Relaxed structures: amorphous SiO2/HfO2 with an oxide layer of 75% Ta and 25% C

Each slab has the added oxide between SiO2 below and HfO2 above. Learned potentials melted, quenched and relaxed it. DFT then relaxed only its middle, for up to 12 steps.

A slab (C2Hf24O115Si24Ta6), relaxed in r2SCAN:
171
Lattice="10.5 0 0 0 10.5 0 0 0 30" pbc="T T F"
O 1.109 0.936 5.231
O 3.78 10.468 5.153
O 9.047 0.356 5.442
O 6.567 9.819 5.412
O 8.426 7.992 5.57
Si 2.573 0.771 5.912
Si 8.095 9.594 5.944
Si 10.237 1.318 6.066
O 10.096 2.97 6.077
O 6.473 6.124 6.068
Si 5.128 10.182 6.077
O 3.135 2.263 6.251
O 8.878 5.301 6.316
Si 7.968 6.648 6.426
O 5.051 3.951 6.596
O 5.435 1.147 6.759
Si 4.541 2.48 7.047
Si 9.962 4.317 7.039
O 4.681 8.892 6.962
Si 5.628 5.337 7.219
O 0.673 5.413 7.318
O 2.347 10.496 7.348
O 10.433 0.871 7.621
O 8.275 9.634 7.556
O 2.32 7.533 7.737
O 4.578 6.407 7.827
O 7.896 7.128 7.995
Si 3.906 7.888 7.976
Si 0.96 6.769 8.212
O 10.276 7.886 8.2
O 6.603 4.826 8.418
Si 1.273 0.52 8.452
O 9.624 3.639 8.486
Si 8.754 8.41 8.508
O 4.354 2.448 8.653
O 1.744 2.066 8.814
O 4.011 8.673 9.385
Si 3.046 2.556 9.631
O 1.114 6.153 9.727
O 1.164 10.228 9.82
O 8.196 2.081 10.047
Si 9.186 3.378 10.012
Si 6.817 5.111 10.012
O 2.846 4.107 10.114
O 8.767 8.596 10.079
O 8.334 4.699 10.431
O 6.52 6.658 10.427
O 6.799 10.268 10.544
Si 2.259 5.529 10.676
O 3.079 1.419 10.833
O 3.361 6.705 10.848
Si 3.695 8.295 10.921
O 5.842 4.256 11.011
Si 7.574 1.085 11.149
O 10.381 3.077 11.097
Si 1.975 0.235 11.168
Si 7.956 9.305 11.255
O 2.661 9.338 11.62
O 5.015 8.412 11.819
O 8.737 0.095 11.87
Si 6.176 7.305 11.886
O 0.89 0.831 12.2
O 1.784 5.298 12.212
O 6.804 1.814 12.327
O 7.48 8.182 12.318
Si 0.262 2.31 12.514
Si 5.543 4.535 12.595
O 4.036 3.977 12.86
O 5.673 6.144 12.873
O 1.522 3.008 13.292
Si 2.495 4.285 13.252
O 9.46 2.345 13.478
O 6.604 3.97 13.654
Hf 7.561 2.337 14.057
O 3.422 0.187 14.286
O 2.615 4.88 14.767
O 6.546 0.718 14.858
C 3.632 0.788 15.233
O 7.194 3.194 16.136
O 5.043 3.9 16.137
O 8.044 8.748 16.122
O 3.866 1.431 16.191
O 8.817 0.811 16.348
Ta 7.112 10.35 16.357
Ta 3.306 5.175 16.475
C 6.17 3.788 16.694
O 4.609 6.517 16.732
O 1.29 0.902 16.845
O 8.835 5.82 16.796
O 5.456 9.284 16.759
O 0.091 8.13 16.862
O 1.966 6.234 17.101
O 10.01 3.127 17.165
Ta 8.87 7.557 17.402
Ta 10.182 1.312 17.597
O 2.779 3.886 17.813
O 6.412 4.246 17.878
Hf 8.531 4.187 17.922
Ta 5.172 7.905 17.952
O 6.841 0.649 18.136
Hf 2.658 1.732 18.188
O 6.988 7.426 18.189
Hf 1.312 7.622 18.39
O 3.25 8.145 18.522
O 9.515 10.379 18.843
O 3.444 0.184 18.856
O 9.777 7.695 19.158
O 0.924 1.827 19.267
O 8.789 2.336 19.405
O 9.255 5.108 19.409
O 4.415 5.781 19.564
O 5.319 8.987 19.637
Ta 7.84 0.658 19.713
O 3.737 2.654 19.683
O 1.457 6.138 19.822
Hf 2.855 4.558 19.87
O 1.346 9.031 20.145
Hf 3.333 9.37 20.338
O 7.897 9.328 20.404
Hf 9.932 9.12 20.743
O 6.358 3.756 20.837
O 6.489 0.859 21.015
Hf 10.325 2.465 20.998
O 1.205 3.943 20.994
Hf 10.305 5.635 20.966
Hf 5.036 2.289 21.148
Hf 5.58 5.52 21.149
O 9.443 0.603 21.443
O 6.822 7.04 21.365
Hf 6.168 8.813 21.411
O 3.888 0.44 21.589
O 3.93 4.166 21.645
O 4.139 7.829 21.588
O 9.233 3.975 21.652
O 9.55 7.413 21.663
O 5.225 2.259 23.241
O 10.472 2.258 23.235
O 5.225 5.76 23.242
O 10.476 5.754 23.233
O 5.228 9.255 23.239
O 10.474 9.255 23.235
O 2.7 2.261 23.437
O 7.946 2.259 23.429
O 2.698 5.762 23.436
O 7.948 5.762 23.428
O 2.697 9.263 23.437
O 7.949 9.259 23.429
Hf 3.814 0.511 23.728
Hf 9.063 0.511 23.717
Hf 3.814 4.013 23.726
Hf 9.062 4.01 23.715
Hf 3.812 7.513 23.727
Hf 9.064 7.51 23.716
Hf 1.226 2.26 24.821
Hf 6.479 2.258 24.823
Hf 1.226 5.758 24.822
Hf 6.481 5.76 24.823
Hf 1.224 9.259 24.823
Hf 6.482 9.257 24.823
O 5.188 0.509 25.198
O 7.629 0.509 25.244
O 10.434 0.51 25.19
O 2.374 4.01 25.249
O 5.186 4.013 25.198
O 7.627 4.01 25.241
O 10.433 4.011 25.189
O 5.186 7.515 25.197
O 7.629 7.508 25.246
O 10.432 7.51 25.19
O 2.373 0.511 25.252
O 2.372 7.51 25.25

A slab (C2Hf24O115Si24Ta6), relaxed in r2SCAN:
171
Lattice="10.5 0 0 0 10.5 0 0 0 30" pbc="T T F"
O 0.8 4.905 5.22
O 2.121 7.28 5.204
O 3.674 9.359 5.509
O 4.831 1.484 5.614
O 0.813 2.128 5.566
O 10.127 7.461 5.575
O 3.021 3.514 5.681
Si 0.868 6.426 5.788
O 6.137 9.443 5.845
Si 1.425 3.586 5.968
O 0.05 10.174 5.978
Si 4.831 10.38 6.088
Si 3.241 7.932 6.176
Si 4.372 2.923 6.369
O 5.405 4.219 6.354
O 4.287 6.705 6.36
Si 9.913 8.779 6.529
O 6.742 6.724 6.597
Si 0.687 0.964 6.715
Si 6.857 8.357 6.84
O 8.355 8.876 6.758
Si 5.452 5.758 6.967
O 1.055 6.288 7.406
O 2.126 0.716 7.458
O 1.073 3.748 7.544
O 2.691 8.242 7.693
O 4.603 10.493 7.68
O 10.264 1.556 7.939
O 4.023 2.496 7.912
O 0.096 8.623 7.991
Si 3.498 0.993 8.31
Si 1.317 7.613 8.296
O 6.269 8.581 8.326
O 5.309 5.519 8.574
Si 0.381 2.865 8.698
O 9.791 3.936 9.254
O 6.723 0.413 9.594
O 1.239 7.03 9.789
Si 6.35 9.328 9.772
O 3.493 0.85 9.894
O 1.312 2.474 9.957
Si 4.928 5.388 10.123
O 7.816 2.768 10.271
O 3.536 6.13 10.403
Si 8.993 3.803 10.645
O 4.942 9.287 10.62
O 4.873 3.86 10.697
O 7.566 8.724 10.705
Si 7.304 1.341 10.788
Si 2.029 6.178 10.924
O 6.034 6.199 10.965
O 2.273 9.38 10.982
Si 3.661 10.211 11.029
O 8.438 5.21 11.181
O 1.583 4.695 11.33
O 10.194 8.903 11.256
Si 1.102 3.15 11.435
O 8.506 0.515 11.502
O 10.011 3.177 11.747
Si 8.702 9.41 11.66
O 6.116 1.739 11.815
Si 1.163 8.684 11.916
Si 7.105 5.615 12.015
Si 5.44 3.192 12.082
O 1.748 7.154 12.197
O 3.718 0.4 12.495
O 1.833 2.273 12.545
O 6.5 4.259 12.696
O 4.268 2.91 13.149
O 7.382 6.747 13.099
Si 3.167 1.718 13.291
O 8.528 9.075 13.251
O 1.1 9.173 13.455
O 10.135 6.733 13.812
Ta 8.507 7.575 14.391
O 2.863 1.439 14.841
Ta 0.999 7.771 14.773
O 7.978 5.681 15.263
O 2.157 6.323 15.511
O 2.356 8.878 15.721
O 7.325 8.234 15.808
O 10.03 8.225 15.754
O 8.94 3.793 15.941
C 8.375 4.967 16.173
O 3.081 3.803 16.567
Hf 2.663 1.798 16.764
O 0.761 2.55 17.128
Ta 2.666 5.484 17.125
O 4.786 8.664 17.099
O 8.371 5.267 17.434
Ta 6.64 8.945 17.393
Ta 2.966 9.176 17.416
O 1.572 0.143 17.503
O 4.095 0.553 17.474
O 0.725 5.226 17.463
O 7.654 10.496 17.519
Ta 9.961 3.691 17.633
O 4.7 5.685 17.741
O 2.357 7.45 18.175
C 5.176 4.862 18.584
O 7.018 7.671 18.723
O 9.131 2.42 18.805
O 4.636 3.784 18.939
O 2.507 4.97 19.139
O 2.751 2.007 19.152
O 6.321 5.063 19.206
O 6.229 1.941 19.297
O 9.761 7.332 19.289
O 6.054 9.909 19.305
Hf 7.885 0.766 19.436
O 9.791 4.746 19.416
O 2.855 9.819 19.424
O 9.796 10.261 19.395
Hf 1.131 0.66 19.524
Hf 4.514 0.857 19.57
Hf 0.919 6.097 19.603
Hf 8.114 6.16 19.574
O 0.789 2.31 20.657
Hf 2.858 3.601 20.666
O 4.592 7.5 20.685
Hf 6.085 3.434 20.777
Hf 6.239 8.589 20.84
Hf 9.763 8.768 20.788
Hf 9.566 3.309 20.896
O 1.175 7.585 20.908
Hf 2.968 8.531 20.957
O 4.419 2.223 21.083
O 7.95 2.199 21.078
O 7.977 7.473 21.096
O 7.944 4.797 21.189
O 7.971 10.01 21.164
O 4.479 4.724 21.32
O 1.065 4.859 21.261
O 4.526 10.039 21.312
O 1.028 10.071 21.267
O 2.75 3.658 22.909
O 6.247 3.659 22.911
O 9.748 3.654 22.913
O 2.749 8.906 22.925
O 6.247 8.907 22.925
O 9.748 8.903 22.924
O 2.749 0.932 23.113
O 6.252 0.932 23.115
O 9.749 0.926 23.117
O 2.748 6.184 23.11
O 6.254 6.184 23.115
O 9.751 6.182 23.111
Hf 0.999 5.069 23.395
Hf 4.5 5.072 23.395
Hf 8.002 5.07 23.398
Hf 1.001 10.317 23.409
Hf 4.5 10.319 23.409
Hf 7.998 10.317 23.411
Hf 2.751 2.408 24.494
Hf 6.25 2.408 24.496
Hf 9.751 2.403 24.497
Hf 9.751 7.65 24.504
Hf 2.75 7.651 24.504
Hf 6.252 7.653 24.506
O 1 1.26 24.927
O 4.5 1.261 24.925
O 8 1.258 24.93
O 1.002 3.698 24.866
O 4.496 3.7 24.866
O 7.996 3.696 24.868
O 0.999 6.504 24.926
O 4.5 6.505 24.924
O 8.005 6.503 24.929
O 1 8.945 24.88
O 4.498 8.945 24.88
O 7.995 8.944 24.882

A slab (C2Hf24O115Si24Ta6), relaxed in r2SCAN:
171
Lattice="10.5 0 0 0 10.5 0 0 0 30" pbc="T T F"
O 8.537 1.519 5.248
O 7.627 9.33 5.285
O 7.318 6.586 5.35
O 8.149 4.062 5.523
O 9.685 7.836 5.48
O 0.241 3.421 5.591
O 1.026 5.926 5.755
Si 9.214 2.897 5.907
O 5.529 4.662 5.895
Si 8.112 7.9 5.915
Si 7.677 0.293 5.979
O 2.837 4.144 6.142
Si 7.079 5.138 6.085
Si 0.442 7.311 6.333
O 6.146 0.677 6.412
Si 1.261 4.443 6.392
O 1.574 8.473 6.599
Si 4.309 4.074 6.821
O 4.557 2.524 7.133
O 8.451 0.153 7.397
O 9.367 2.627 7.505
O 7.882 7.853 7.536
Si 5.653 1.527 7.732
O 7.405 5.312 7.677
O 10.353 6.924 7.784
O 3.285 7.091 7.897
O 0.984 4.418 8.012
Si 2.449 8.462 7.982
Si 8.473 1.536 8.265
O 7.002 2.208 8.335
O 4.376 4.827 8.255
O 3.362 9.729 8.33
Si 7.291 6.694 8.525
O 5.745 7.101 8.673
Si 4.351 6.326 8.831
O 5.006 0.935 9.049
O 1.443 8.428 9.233
Si 0.264 7.347 9.364
Si 0.797 4.454 9.583
O 8.955 1.114 9.749
Si 3.942 10.419 9.653
O 7.818 6.364 10.005
O 9.889 3.841 10.124
O 0.802 6 10.051
O 3.865 6.226 10.336
O 2.006 3.703 10.36
O 2.751 0.585 10.529
O 9.825 8.046 10.481
O 4.893 9.568 10.681
Si 8.574 0.924 11.31
O 6.997 0.615 11.493
Si 7.529 6.176 11.604
Si 9.588 3.795 11.727
O 5.945 5.86 11.926
Si 4.283 5.961 11.86
O 9.249 10.1 11.943
Si 5.611 10.434 11.89
Si 2.074 3.73 11.989
Si 9.417 8.488 11.994
Si 3.004 0.872 12.124
O 9.036 2.296 12.072
O 8.475 4.932 12.116
O 4.607 1.165 12.246
O 8.077 7.562 12.295
O 3.367 4.678 12.381
O 0.533 4.133 12.466
O 2.269 2.23 12.574
O 3.79 7.266 12.637
O 2.708 10.019 12.968
O 10.462 8.281 13.225
O 5.559 9.42 13.162
O 6.219 3.243 13.308
Ta 3.909 8.734 13.84
C 5.388 3.349 14.107
O 2.033 7.823 14.846
Si 0.438 8.242 14.787
O 4.572 3.453 14.929
O 4.472 7.354 15.148
O 3.917 9.903 15.405
O 10.084 7.02 15.466
O 0.322 9.603 15.678
O 7.582 4.154 15.787
O 7.462 7.213 15.887
Ta 8.893 5.64 16.058
O 10.285 4.4 16.218
O 1.113 1.556 16.297
O 6.677 9.272 16.316
Ta 3.192 7.419 16.517
C 7.415 8.264 16.622
O 6.005 1.66 16.872
Hf 5.007 10.342 16.956
Ta 7.314 2.909 17.186
Ta 1.188 10.412 17.272
O 3.149 5.846 17.448
O 8.864 1.948 17.548
Hf 0.562 3.017 17.479
O 1.973 8.631 17.454
O 4.494 8.407 17.592
O 3.129 0.517 17.748
O 8.126 8.329 17.678
O 8.572 5.628 17.829
O 10.2 9.855 18.458
O 1.934 3.761 18.691
O 0.787 1.412 18.834
O 7.082 3.836 18.795
O 5.337 10.32 19.132
O 9.83 3.494 19.264
O 10.333 6.45 19.287
O 5.045 6.47 19.337
O 4.507 3.171 19.378
Hf 3.458 5.003 19.41
Hf 9.314 8.286 19.39
Hf 9.313 1.044 19.558
Hf 4.021 8.429 19.552
Hf 3.473 1.169 19.714
Ta 8.823 5.088 19.729
O 2.631 7.067 19.938
O 7.914 6.931 20.036
O 8.241 9.834 20.197
O 7.392 1.666 20.272
O 2.957 9.869 20.285
Hf 6.046 3.189 20.692
Hf 0.948 3.165 20.778
Hf 6.42 10.406 20.831
Hf 6.194 6.474 20.909
Hf 1.001 6.607 20.944
O 7.45 4.735 21.05
O 2.139 4.848 20.978
O 2.394 1.982 21.056
O 5.384 8.454 21.149
O 10.265 8.237 21.206
O 5.026 1.405 21.273
O 10.043 1.637 21.266
O 4.884 4.898 21.304
O 10.071 4.998 21.313
O 0.864 3.193 22.982
O 6.111 3.198 22.962
O 0.862 6.698 22.985
O 6.109 6.702 22.964
O 0.864 10.2 22.984
O 6.109 10.209 22.96
O 3.582 3.201 23.166
O 8.836 3.195 23.17
O 3.58 6.702 23.162
O 8.837 6.699 23.172
O 3.58 10.202 23.164
O 8.836 10.198 23.168
Hf 4.699 1.452 23.445
Hf 4.698 4.952 23.445
Hf 4.697 8.453 23.443
Hf 9.954 1.447 23.465
Hf 9.951 4.947 23.467
Hf 9.953 8.45 23.467
Hf 7.36 10.2 24.549
Hf 2.119 3.198 24.564
Hf 7.359 3.196 24.551
Hf 2.119 6.699 24.565
Hf 7.36 6.7 24.551
Hf 2.119 10.199 24.565
O 0.823 1.451 24.942
O 6.067 1.456 24.921
O 0.822 4.949 24.941
O 6.066 4.953 24.918
O 0.823 8.451 24.942
O 6.067 8.459 24.914
O 3.268 1.448 24.982
O 8.509 1.446 24.983
O 8.506 4.946 24.982
O 3.266 4.951 24.98
O 3.267 8.449 24.981
O 8.507 8.45 24.984

A slab (C2Hf24O115Si24Ta6), relaxed in r2SCAN:
171
Lattice="10.5 0 0 0 10.5 0 0 0 30" pbc="T T F"
O 0.289 7.352 5.312
O 8.168 8.371 5.311
O 5.524 9.154 5.442
O 7.539 0.433 5.471
O 8.546 5.795 5.52
O 2.95 8.216 5.517
O 7.878 3.098 5.846
Si 9.219 7.242 5.845
Si 7.068 9.426 5.912
O 3.415 0.221 6.173
O 9.895 1.526 6.239
O 10.325 4.081 6.217
Si 1.636 7.568 6.238
Si 4.06 9.236 6.171
Si 8.265 1.59 6.348
Si 8.732 4.411 6.339
O 1.94 2.366 6.366
Si 0.412 2.685 6.782
O 2.099 6.208 7.011
Si 2.875 1.327 7.216
O 1.203 8.597 7.428
O 9.375 7.399 7.462
O 7.112 9.356 7.544
O 4.313 8.902 7.723
O 7.849 1.303 7.926
O 4.19 2.051 7.862
O 8.316 4.594 7.882
Si 10.303 8.498 8.226
O 9.588 9.929 8.176
O 1.874 0.763 8.406
O 0.317 2.795 8.411
O 5.764 4.244 8.412
O 3.12 4.274 8.436
Si 2.657 5.803 8.486
Si 8.041 10.284 8.512
Si 4.426 3.384 8.765
O 3.954 6.67 8.942
Si 7.226 4.524 9.043
Si 4.237 8.247 9.198
Si 0.97 1.713 9.434
O 1.43 5.855 9.519
O 7.383 5.959 9.787
O 10.493 8.029 9.762
O 7.529 10.274 10.019
O 5.558 8.609 10.066
O 7.506 3.396 10.203
O 3.035 8.735 10.167
O 0.009 0.704 10.27
O 4.438 3.021 10.313
O 1.667 2.583 10.638
Si 0.559 6.714 10.552
Si 6.199 9.87 10.86
O 5.123 0.574 11
O 9.796 5.83 11.064
Si 8.191 6.13 11.184
Si 4.71 2.044 11.552
O 1.561 7.2 11.743
O 8.05 7.617 11.676
Si 2.515 8.529 11.692
Si 0.21 0.111 11.775
Si 7.316 3.505 11.814
O 1.568 9.782 11.945
O 7.445 5.087 12.202
O 9.454 9.722 12.155
Si 1.799 2.408 12.262
O 5.961 2.757 12.314
O 6.736 9.598 12.365
O 3.364 1.938 12.453
O 8.526 2.832 12.642
O 0.602 1.38 12.735
Si 8.184 8.87 12.676
O 3.697 8.551 12.823
O 1.495 3.643 13.264
O 5.723 6.883 14.003
O 8.492 0.541 14.144
O 8.327 8.351 14.182
Ta 8.541 2.333 14.466
Ta 4.434 9.012 14.577
C 6.524 6.373 14.689
O 2.371 5.544 14.889
O 6.913 2.919 15.139
O 6.089 9.583 15.129
O 3.369 10.398 15.108
Ta 1.563 3.82 15.188
O 10.044 3.251 15.273
O 3.079 2.827 15.355
O 7.29 5.858 15.379
Hf 8.144 9.69 15.662
O 3.874 7.783 15.851
O 10.251 9.438 16.086
O 8.429 1.379 16.465
O 1.183 7.796 16.524
Hf 3.023 1.202 16.623
Ta 2.769 6.352 16.563
C 0.832 9.014 16.579
O 1.184 2.234 16.705
O 4.966 1.617 16.815
O 1.295 4.957 16.984
Ta 6.631 2.405 17.062
O 4.124 5.233 17.061
O 1.63 9.873 17.203
O 8.411 3.679 17.435
Ta 9.933 2.464 17.468
O 7.681 9.277 17.503
O 6.079 3.859 18.073
O 9.917 0.914 18.558
O 6.961 1.282 18.622
O 2.811 1.086 18.68
O 2.699 6.523 18.684
O 9.7 6.098 18.915
O 10.432 3.453 18.973
Hf 1.055 5.089 19.044
O 6.299 6.132 18.989
Hf 4.533 4.877 19.083
Hf 7.941 4.907 19.071
Hf 8.305 10.159 19.158
O 10.045 9.053 19.295
Hf 1.145 10.403 19.303
O 2.634 3.931 19.515
O 4.672 8.496 20.143
O 4.863 3.289 20.246
O 7.705 3.538 20.347
O 7.873 8.539 20.308
O 1.733 8.912 20.401
Hf 6.476 2.01 20.533
Hf 3.134 2.099 20.469
Hf 6.255 7.423 20.528
Hf 9.713 7.413 20.466
Hf 3.009 7.506 20.507
O 1.064 6.209 20.825
O 7.933 0.641 20.932
O 1.358 1.053 20.875
O 4.543 5.993 20.896
O 8.13 6.126 20.928
O 4.669 0.898 20.963
O 2.887 2.032 22.595
O 6.383 2.029 22.594
O 9.886 2.027 22.594
O 2.879 7.28 22.59
O 6.386 7.278 22.592
O 9.888 7.277 22.592
O 9.886 4.749 22.781
O 2.884 4.754 22.785
O 6.386 4.752 22.785
O 2.886 10.006 22.786
O 6.385 10.002 22.784
O 9.886 10.002 22.783
Hf 1.136 0.622 23.077
Hf 4.636 0.623 23.078
Hf 8.136 0.62 23.076
Hf 1.134 5.872 23.074
Hf 4.635 5.87 23.073
Hf 8.137 5.869 23.074
Hf 2.885 3.287 24.178
Hf 6.385 3.284 24.177
Hf 9.886 3.285 24.176
Hf 2.884 8.534 24.174
Hf 6.385 8.535 24.173
Hf 9.886 8.534 24.175
O 1.136 1.994 24.549
O 8.135 1.993 24.546
O 1.135 7.243 24.547
O 4.631 7.245 24.541
O 8.137 7.243 24.544
O 4.636 1.995 24.55
O 1.133 4.436 24.603
O 4.635 4.436 24.603
O 8.137 4.435 24.604
O 1.134 9.685 24.604
O 4.636 9.685 24.603
O 8.134 9.684 24.603

A slab (C2Hf24O115Si24Ta6), relaxed in r2SCAN:
171
Lattice="10.5 0 0 0 10.5 0 0 0 30" pbc="T T F"
O 8.62 4.161 5.304
O 5.714 4.137 5.497
O 0.747 5.16 5.462
O 2.702 7.331 5.59
O 5.277 7.773 5.776
O 3.892 2.138 5.924
O 7.341 6.293 5.913
Si 7.195 4.681 5.975
Si 10.064 4.243 6.124
O 3.81 9.864 6.101
O 3.202 4.806 6.213
Si 2.022 5.938 6.179
Si 4.367 3.67 6.347
Si 3.845 8.242 6.344
O 0.061 2.708 6.473
Si 6.628 7.547 6.63
O 7.486 8.92 6.562
O 9.301 0.423 6.742
Si 3.911 0.792 6.882
Si 8.727 9.537 7.394
O 7.202 4.192 7.513
O 9.757 8.275 7.476
Si 9.943 1.676 7.597
O 9.688 4.899 7.575
O 1.394 6.51 7.562
O 2.667 0.768 7.893
O 5.21 1.019 7.878
O 4.679 3.568 7.936
O 3.847 7.892 7.948
O 6.277 7.185 8.197
Si 0.535 7.675 8.282
Si 8.517 4.153 8.432
O 8.979 2.593 8.549
O 1.433 8.998 8.526
O 0.371 0.977 8.729
O 8.257 10.079 8.844
Si 1.675 0.043 8.93
Si 5.148 2.332 8.865
Si 4.896 7.31 9.055
O 10.339 6.96 9.564
O 6.432 2.915 9.715
O 8.352 5.045 9.747
O 4.343 5.943 9.72
O 4.297 2.087 10.249
O 5.151 8.339 10.286
Si 8.846 10.359 10.322
O 2.21 0.111 10.451
Si 9.262 6.159 10.475
O 10.062 9.405 10.772
O 8.797 1.318 11.065
Si 5.485 2.879 11.087
O 8.151 7.217 11.091
Si 3.911 5.521 11.247
O 2.314 5.307 11.316
O 7.547 9.892 11.363
O 10.111 5.33 11.56
O 4.867 4.249 11.664
Si 4.822 8.256 11.89
Si 2.543 0.01 12.07
O 6.395 2.031 12.107
Si 7.767 8.38 12.148
Si 7.648 1.018 12.214
Si 1.03 5.749 12.246
O 4.253 6.774 12.217
O 0.899 7.399 12.229
O 3.762 9.399 12.235
Si 0.107 8.802 12.26
O 6.267 8.267 12.721
O 1.162 9.896 12.745
O 2.89 1.35 12.842
O 9.133 8.603 13.019
O 1.145 5 13.634
O 7.935 0.684 13.712
O 5.186 0.763 14.171
Hf 3.579 2.008 14.683
O 3.553 4.079 14.713
Ta 6.631 1.293 15.204
O 5.068 6.506 15.242
O 1.623 2.591 15.336
O 7.818 2.907 15.279
C 4.549 7.547 15.37
Ta 1.694 4.812 15.496
O 4.054 8.58 15.453
O 1.559 6.679 15.569
O 7.266 8.129 15.701
O 5.31 2.622 15.814
O 9.514 7.59 15.845
C 8.386 7.878 15.816
O 0.807 9.921 15.848
O 3.188 0.851 16.295
Hf 5.002 4.469 16.409
O 10.444 4.488 16.386
Ta 1.236 1.095 16.529
O 6.71 0.216 16.617
O 9.977 1.838 16.647
Ta 8.826 3.269 16.815
O 3.117 5.123 16.843
O 6.893 5.021 16.936
Hf 1.128 8.206 16.898
O 7.875 2.115 18.079
O 2.459 9.085 18.07
O 4.812 4.026 18.349
O 1.638 1.259 18.357
O 1.599 6.645 18.378
O 10.427 8.434 18.36
O 8.273 9.736 18.431
O 5.129 1.455 18.48
O 8.809 4.289 18.538
O 5.205 6.534 18.506
O 8.607 6.687 18.502
O 5.24 9.491 18.527
Hf 3.507 0.265 18.705
Ta 6.797 0.298 18.792
O 1.551 4.168 18.779
Ta 6.983 5.702 18.834
Hf 3.27 5.489 18.93
Hf 10.428 5.58 19.005
Hf 8.841 8.413 19.874
O 10.179 1.752 20.017
Hf 5.03 2.839 20.015
Hf 5.107 8.137 20.029
Hf 1.512 8.302 19.955
Hf 1.42 2.677 20.082
Hf 8.593 2.823 20.054
O 3.295 1.766 20.168
O 3.321 7.092 20.185
O 6.924 7.135 20.174
O 6.859 1.699 20.291
O 6.815 4.383 20.265
O 10.436 6.944 20.418
O 3.341 9.624 20.428
O 3.511 4.313 20.53
O 10.279 4.256 20.546
O 6.811 9.641 20.468
O 10.433 9.54 20.561
O 1.608 3.176 22.13
O 5.106 3.181 22.127
O 8.615 3.176 22.129
O 1.611 8.425 22.137
O 5.11 8.43 22.135
O 8.619 8.425 22.138
O 1.607 0.453 22.332
O 5.108 0.455 22.327
O 8.611 0.452 22.331
O 1.609 5.704 22.33
O 5.111 5.708 22.322
O 8.611 5.704 22.327
Hf 3.36 4.593 22.611
Hf 6.86 4.594 22.61
Hf 10.361 4.591 22.615
Hf 3.357 9.842 22.62
Hf 6.859 9.842 22.619
Hf 10.36 9.839 22.623
Hf 1.608 1.931 23.717
Hf 5.107 1.931 23.711
Hf 8.609 1.928 23.715
Hf 1.611 7.176 23.722
Hf 5.112 7.178 23.717
Hf 8.613 7.175 23.721
O 3.359 0.785 24.142
O 6.856 0.785 24.14
O 10.357 0.783 24.145
O 3.357 3.226 24.086
O 6.857 3.225 24.081
O 10.358 3.224 24.091
O 3.364 6.031 24.139
O 6.861 6.031 24.138
O 10.36 6.029 24.143
O 3.359 8.474 24.093
O 6.862 8.473 24.091
O 10.364 8.472 24.1
